Relaxed crystal structures

TlCu16B15Se32 (I-4), relaxed in r2SCANh:
{"group": "I-4", "cell": {"a": 10.657, "c": 19.554}, "sites": [["Tl", "2a", 0, 0, 0], ["Cu", "2c", 0, 0.5, 0.25], ["Cu", "2d", 0, 0.5, 0.75], ["Cu", "4e", 0, 0, 0.249], ["Cu", "8g", 0.0032, 0.2482, 0.3773], ["Cu", "8g", 0.0027, 0.2572, 0.8686], ["Cu", "8g", 0.2424, 0.7565, 0.5029], ["B", "2b", 0, 0, 0.5], ["B", "4f", 0, 0.5, 0.5009], ["B", "8g", 0.0012, 0.7519, 0.6263], ["B", "8g", 0.0082, 0.2612, 0.1292], ["B", "8g", 0.2453, 0.7509, 0.2487], ["Se", "8g", 0.0984, 0.1238, 0.5627], ["Se", "8g", 0.098, 0.6251, 0.062], ["Se", "8g", 0.1006, 0.625, 0.5645], ["Se", "8g", 0.12, 0.8476, 0.1863], ["Se", "8g", 0.1211, 0.3457, 0.6908], ["Se", "8g", 0.1263, 0.1493, 0.076], ["Se", "8g", 0.1271, 0.8518, 0.6882], ["Se", "8g", 0.1297, 0.3614, 0.1905]]}

Cu16B15AsSe32 (I-4), relaxed in r2SCANh:
{"group": "I-4", "cell": {"a": 10.645, "c": 19.536}, "sites": [["Cu", "2a", 0, 0, 0], ["Cu", "2b", 0, 0, 0.5], ["Cu", "4f", 0, 0.5, 0.5008], ["Cu", "8g", 0.0022, 0.2455, 0.6201], ["Cu", "8g", 0.0028, 0.2521, 0.127], ["Cu", "8g", 0.2432, 0.7437, 0.2531], ["B", "2c", 0, 0.5, 0.25], ["B", "4e", 0, 0, 0.2506], ["B", "8g", 0.0008, 0.7487, 0.3762], ["B", "8g", 0.008, 0.239, 0.8792], ["B", "8g", 0.2458, 0.749, 0.9987], ["As", "2d", 0, 0.5, 0.75], ["Se", "8g", 0.0983, 0.8753, 0.8124], ["Se", "8g", 0.0987, 0.3759, 0.3126], ["Se", "8g", 0.1006, 0.8753, 0.3143], ["Se", "8g", 0.1202, 0.6521, 0.9364], ["Se", "8g", 0.1221, 0.1532, 0.4403], ["Se", "8g", 0.1239, 0.3513, 0.8245], ["Se", "8g", 0.1266, 0.6486, 0.4381], ["Se", "8g", 0.1296, 0.1391, 0.9406]]}

PbCu16B15Se32 (I-4), relaxed in r2SCAN:
{"group": "I-4", "cell": {"a": 10.656, "c": 19.726}, "sites": [["Pb", "2a", 0, 0, 0], ["Cu", "2c", 0, 0.5, 0.25], ["Cu", "2d", 0, 0.5, 0.75], ["Cu", "4e", 0, 0, 0.249], ["Cu", "8g", 0.0026, 0.257, 0.1317], ["Cu", "8g", 0.0038, 0.2475, 0.6223], ["Cu", "8g", 0.2416, 0.7575, 0.496], ["B", "2b", 0, 0, 0.5], ["B", "4f", 0, 0.5, 0.0009], ["B", "8g", 0.0012, 0.7521, 0.3735], ["B", "8g", 0.0107, 0.2635, 0.8699], ["B", "8g", 0.2445, 0.7516, 0.7517], ["Se", "8g", 0.0981, 0.6249, 0.9378], ["Se", "8g", 0.0989, 0.1236, 0.4375], ["Se", "8g", 0.1014, 0.6248, 0.4351], ["Se", "8g", 0.1189, 0.8482, 0.814], ["Se", "8g", 0.1203, 0.3461, 0.3086], ["Se", "8g", 0.1271, 0.8526, 0.3118], ["Se", "8g", 0.131, 0.3645, 0.8086], ["Se", "8g", 0.1334, 0.1557, 0.9215]]}

Cu16ZnGeB14Se32 (I-4), no spin, relaxed in r2SCANh:
{"group": "I-4", "cell": {"a": 10.657, "c": 19.669}, "sites": [["Zn", "2a", 0, 0, 0], ["Cu", "2c", 0, 0.5, 0.25], ["Cu", "2d", 0, 0.5, 0.75], ["Cu", "4e", 0, 0, 0.249], ["Cu", "8g", 0.0044, 0.2529, 0.3733], ["Cu", "8g", 0.0015, 0.25, 0.8723], ["Cu", "8g", 0.2511, 0.7481, 0.5029], ["Ge", "2b", 0, 0, 0.5], ["B", "4f", 0, 0.5, 0.5005], ["B", "8g", 0, 0.7427, 0.6294], ["B", "8g", 0.0073, 0.2566, 0.128], ["B", "8g", 0.2472, 0.7506, 0.2487], ["Se", "8g", 0.1128, 0.1394, 0.5709], ["Se", "8g", 0.0988, 0.6247, 0.0627], ["Se", "8g", 0.101, 0.624, 0.564], ["Se", "8g", 0.1221, 0.8484, 0.187], ["Se", "8g", 0.1252, 0.353, 0.691], ["Se", "8g", 0.1118, 0.1395, 0.071], ["Se", "8g", 0.1244, 0.8496, 0.6882], ["Se", "8g", 0.1267, 0.3566, 0.191]]}

Cu2ZnGeSe4 (I-4), no spin, relaxed in r2SCANh:
{"group": "I-4", "cell": {"a": 5.604, "c": 11.068}, "sites": [["Cu", "2a", 0, 0, 0], ["Cu", "2c", 0, 0.5, 0.25], ["Zn", "2d", 0, 0.5, 0.75], ["Ge", "2b", 0, 0, 0.5], ["Se", "8g", 0.2491, 0.2565, 0.1238]]}

PbCu16B14PoSe32 (I-4), relaxed in r2SCAN:
{"group": "I-4", "cell": {"a": 10.71, "c": 20.347}, "sites": [["Pb", "2a", 0, 0, 0], ["Cu", "2c", 0, 0.5, 0.25], ["Cu", "2d", 0, 0.5, 0.75], ["Cu", "4e", 0, 0, 0.2494], ["Cu", "8g", 0.0059, 0.2531, 0.3712], ["Cu", "8g", 0.0056, 0.2525, 0.8699], ["Cu", "8g", 0.2513, 0.7481, 0.507], ["Po", "2b", 0, 0, 0.5], ["B", "4f", 0, 0.5, 0.5003], ["B", "8g", 0.9947, 0.7379, 0.6328], ["B", "8g", 0.0115, 0.2626, 0.132], ["B", "8g", 0.2477, 0.7504, 0.2474], ["Se", "8g", 0.1277, 0.1555, 0.5806], ["Se", "8g", 0.0987, 0.6237, 0.0639], ["Se", "8g", 0.1004, 0.6237, 0.5649], ["Se", "8g", 0.1205, 0.848, 0.1874], ["Se", "8g", 0.1255, 0.3578, 0.6948], ["Se", "8g", 0.1294, 0.1558, 0.0811], ["Se", "8g", 0.1228, 0.8489, 0.6882], ["Se", "8g", 0.1272, 0.3614, 0.1948]]}

Cu16CdSnB14Se32 (I-4), no spin, relaxed in r2SCANh:
{"group": "I-4", "cell": {"a": 10.696, "c": 19.889}, "sites": [["Cd", "2a", 0, 0, 0], ["Cu", "2c", 0, 0.5, 0.25], ["Cu", "2d", 0, 0.5, 0.75], ["Cu", "4e", 0, 0, 0.2491], ["Cu", "8g", 0.006, 0.2543, 0.372], ["Cu", "8g", 0.0035, 0.2518, 0.8708], ["Cu", "8g", 0.2518, 0.7468, 0.5048], ["Sn", "2b", 0, 0, 0.5], ["B", "4f", 0, 0.5, 0.5003], ["B", "8g", -0.0017, 0.7405, 0.6308], ["B", "8g", 0.0091, 0.2591, 0.1299], ["B", "8g", 0.2472, 0.7506, 0.2482], ["Se", "8g", 0.1189, 0.1461, 0.575], ["Se", "8g", 0.098, 0.6247, 0.0632], ["Se", "8g", 0.1003, 0.6239, 0.5644], ["Se", "8g", 0.1215, 0.8477, 0.1872], ["Se", "8g", 0.125, 0.3542, 0.6927], ["Se", "8g", 0.1186, 0.1456, 0.0756], ["Se", "8g", 0.1239, 0.8489, 0.6882], ["Se", "8g", 0.1269, 0.3582, 0.1927]]}

BiCu16B15Se32 (I-4), relaxed in r2SCANh:
{"group": "I-4", "cell": {"a": 10.673, "c": 19.65}, "sites": [["Bi", "2a", 0, 0, 0], ["Cu", "2c", 0, 0.5, 0.25], ["Cu", "2d", 0, 0.5, 0.75], ["Cu", "4e", 0, 0, 0.2489], ["Cu", "8g", 0.0029, 0.2568, 0.1318], ["Cu", "8g", 0.0038, 0.2474, 0.6222], ["Cu", "8g", 0.241, 0.7586, 0.4951], ["B", "2b", 0, 0, 0.5], ["B", "4f", 0, 0.5, 0.001], ["B", "8g", 0.0011, 0.7521, 0.3733], ["B", "8g", 0.0116, 0.2644, 0.8696], ["B", "8g", 0.244, 0.7514, 0.7518], ["Se", "8g", 0.0968, 0.6247, 0.9377], ["Se", "8g", 0.0979, 0.1237, 0.4375], ["Se", "8g", 0.1002, 0.6248, 0.4349], ["Se", "8g", 0.1182, 0.8469, 0.8142], ["Se", "8g", 0.1204, 0.3448, 0.3083], ["Se", "8g", 0.1274, 0.8517, 0.3118], ["Se", "8g", 0.1313, 0.3646, 0.8083], ["Se", "8g", 0.1343, 0.1574, 0.9212]]}

Cu16InB15Se32 (I-4), relaxed in r2SCANh:
{"group": "I-4", "cell": {"a": 10.649, "c": 19.533}, "sites": [["Cu", "2a", 0, 0, 0], ["Cu", "2b", 0, 0, 0.5], ["Cu", "4f", 0, 0.5, 0.0008], ["Cu", "8g", 0.0025, 0.244, 0.1195], ["Cu", "8g", 0.0027, 0.2519, 0.627], ["Cu", "8g", 0.243, 0.7435, 0.753], ["In", "2c", 0, 0.5, 0.25], ["B", "2d", 0, 0.5, 0.75], ["B", "4e", 0, 0, 0.2493], ["B", "8g", 0.001, 0.7485, 0.8762], ["B", "8g", 0.0074, 0.2394, 0.379], ["B", "8g", 0.2459, 0.7492, 0.4989], ["Se", "8g", 0.0984, 0.8752, 0.3122], ["Se", "8g", 0.0986, 0.376, 0.8127], ["Se", "8g", 0.1006, 0.8751, 0.8143], ["Se", "8g", 0.1205, 0.6522, 0.4365], ["Se", "8g", 0.1217, 0.1536, 0.9404], ["Se", "8g", 0.1231, 0.3528, 0.3243], ["Se", "8g", 0.1267, 0.6484, 0.9382], ["Se", "8g", 0.1292, 0.1394, 0.4403]]}

Cu16GaB15Se32 (I-4), relaxed in r2SCANh:
{"group": "I-4", "cell": {"a": 10.627, "c": 19.431}, "sites": [["Cu", "2a", 0, 0, 0], ["Cu", "2b", 0, 0, 0.5], ["Cu", "4f", 0, 0.5, 0.0005], ["Cu", "8g", 0.0016, 0.2464, 0.1214], ["Cu", "8g", 0.0017, 0.2514, 0.6263], ["Cu", "8g", 0.2452, 0.7454, 0.7518], ["Ga", "2c", 0, 0.5, 0.25], ["B", "2d", 0, 0.5, 0.75], ["B", "4e", 0, 0, 0.2495], ["B", "8g", 0.0007, 0.7492, 0.8758], ["B", "8g", 0.0047, 0.2425, 0.3778], ["B", "8g", 0.2473, 0.7495, 0.4993], ["Se", "8g", 0.0993, 0.3757, 0.8127], ["Se", "8g", 0.0995, 0.8753, 0.3124], ["Se", "8g", 0.1008, 0.8751, 0.8136], ["Se", "8g", 0.1149, 0.3599, 0.3203], ["Se", "8g", 0.1221, 0.6511, 0.4369], ["Se", "8g", 0.1231, 0.1518, 0.9393], ["Se", "8g", 0.126, 0.6487, 0.938], ["Se", "8g", 0.1278, 0.1426, 0.4394]]}

Cu16AlB15Se32 (I-4), relaxed in r2SCANh:
{"group": "I-4", "cell": {"a": 10.623, "c": 19.431}, "sites": [["Cu", "2a", 0, 0, 0], ["Cu", "2b", 0, 0, 0.5], ["Cu", "4f", 0, 0.5, 0.0005], ["Cu", "8g", 0.0014, 0.2472, 0.122], ["Cu", "8g", 0.0014, 0.2517, 0.6262], ["Cu", "8g", 0.245, 0.2544, 0.748], ["Al", "2c", 0, 0.5, 0.25], ["B", "2d", 0, 0.5, 0.75], ["B", "4e", 0, 0, 0.2497], ["B", "8g", 0.0006, 0.7495, 0.8757], ["B", "8g", 0.0047, 0.2422, 0.378], ["B", "8g", 0.2475, 0.7495, 0.4993], ["Se", "8g", 0.0993, 0.3755, 0.8126], ["Se", "8g", 0.0996, 0.8757, 0.3126], ["Se", "8g", 0.1009, 0.8752, 0.8135], ["Se", "8g", 0.1133, 0.3599, 0.3196], ["Se", "8g", 0.1222, 0.6511, 0.4369], ["Se", "8g", 0.1234, 0.1514, 0.9391], ["Se", "8g", 0.1259, 0.6489, 0.938], ["Se", "8g", 0.1278, 0.1426, 0.4395]]}
